Relaxed surfaces of RhCuAl2 (Fm-3m)

Miller indices refer to the conventional cell with roughly a = 6.0 Å. A slab's termination, or an adsorbate's site, needn't be the most stable one. Unless it was free, the lattice is the bulk crystal's, which may come from another functional.

A (110) slab (8 Al, 4 Cu and 4 Rh atoms), relaxed in RPBE:
16
Lattice="4.274 0 0 0 6.0443 0 0 0 20.751" pbc="T T F"
Al 2.137 1.49 7.131
Cu 0 3.022 7.14
Al 2.137 4.554 7.131
Rh 0 0 7.272
Al 0 1.522 9.255
Al 0 4.522 9.255
Cu 2.137 0 9.351
Rh 2.137 3.022 9.404
Rh 0 0 11.347
Cu 0 3.022 11.4
Al 2.137 1.5 11.496
Al 2.137 4.544 11.496
Rh 2.137 3.022 13.479
Cu 2.137 0 13.611
Al 0 1.532 13.62
Al 0 4.512 13.62

A (110) slab with H added as an adsorbate (16 Al, 8 Cu, 1 H and 8 Rh atoms), relaxed in RPBE with the first 16 atoms held:
33
Lattice="4.274 6.0443 0 -4.274 6.0443 0 0 0 20.751" pbc="T T F"
Cu 0 3.022 5.89
Al -2.137 4.554 5.881
Al 2.137 4.554 5.881
Al -2.137 7.534 5.881
Al 2.137 7.534 5.881
Cu 0 9.067 5.89
Rh 0 0 6.022
Rh 0 6.044 6.022
Al 0 1.522 8.005
Al 0 4.522 8.005
Al 0 7.566 8.005
Al 0 10.567 8.005
Cu -2.137 6.044 8.101
Cu 2.137 6.044 8.101
Rh -2.137 3.022 8.154
Rh 2.137 3.022 8.154
Rh -0.005 0.014 10.147
Rh 0.035 6.019 10.128
Cu 0.007 3.018 10.161
Al -2.129 4.566 10.215
Al -2.112 7.524 10.229
Cu 0.026 9.065 10.158
Al 2.16 4.523 10.254
Al 2.144 7.577 10.286
Rh -2.129 8.966 12.229
Rh -2.148 3.219 12.294
Al 0.111 4.514 12.339
Al -0.087 10.554 12.345
Al -0.033 1.551 12.395
Cu -2.135 6.076 12.404
Cu 2.142 6.073 12.378
Al 0.058 7.605 12.381
H -1.558 4.566 13.324

A (110) slab with H added as an adsorbate (16 Al, 8 Cu, 1 H and 8 Rh atoms), relaxed in RPBE with the first 16 atoms held:
33
Lattice="4.274 6.0443 0 -4.274 6.0443 0 0 0 20.751" pbc="T T F"
Cu 0 3.022 5.89
Al -2.137 4.554 5.881
Al 2.137 4.554 5.881
Al -2.137 7.534 5.881
Al 2.137 7.534 5.881
Cu 0 9.067 5.89
Rh 0 0 6.022
Rh 0 6.044 6.022
Al 0 1.522 8.005
Al 0 4.522 8.005
Al 0 7.566 8.005
Al 0 10.567 8.005
Cu -2.137 6.044 8.101
Cu 2.137 6.044 8.101
Rh -2.137 3.022 8.154
Rh 2.137 3.022 8.154
Rh -0.007 0.035 10.098
Rh -0.007 6.009 10.098
Cu -0.004 3.022 10.162
Al 2.153 4.541 10.245
Al -2.121 7.548 10.245
Cu 0.032 9.067 10.187
Al -2.152 4.55 10.266
Al 2.122 7.539 10.266
Rh 2.132 3.022 12.215
Rh 2.127 9.067 12.314
Al -0.014 1.534 12.373
Al -0.014 4.51 12.373
Cu 2.097 6.022 12.38
Cu -2.177 6.067 12.38
Al -0.021 7.576 12.387
Al -0.021 10.557 12.387
H -1.14 3.022 13.622

A (110) slab with H added as an adsorbate (16 Al, 8 Cu, 1 H and 8 Rh atoms), relaxed in RPBE with the first 16 atoms held:
33
Lattice="4.274 6.0443 0 -4.274 6.0443 0 0 0 20.751" pbc="T T F"
Cu 0 3.022 5.89
Al -2.137 4.554 5.881
Al 2.137 4.554 5.881
Al -2.137 7.534 5.881
Al 2.137 7.534 5.881
Cu 0 9.067 5.89
Rh 0 0 6.022
Rh 0 6.044 6.022
Al 0 1.522 8.005
Al 0 4.522 8.005
Al 0 7.566 8.005
Al 0 10.567 8.005
Cu -2.137 6.044 8.101
Cu 2.137 6.044 8.101
Rh -2.137 3.022 8.154
Rh 2.137 3.022 8.154
Rh -4.272 6.044 10.106
Rh -0.002 6.044 10.106
Cu 0.034 3.022 10.174
Al -2.137 4.534 10.246
Al 2.137 4.573 10.249
Al 2.137 7.553 10.242
Cu -0.034 9.066 10.174
Al -2.137 7.519 10.256
Rh 2.137 9.06 12.222
Rh 2.137 3.04 12.306
Al 0.006 1.536 12.39
Al -0.002 4.507 12.39
Cu -2.137 6.018 12.376
Cu 2.137 6.073 12.371
Al -0.006 7.581 12.39
Al 0.002 10.551 12.39
H 2.137 3.095 13.914
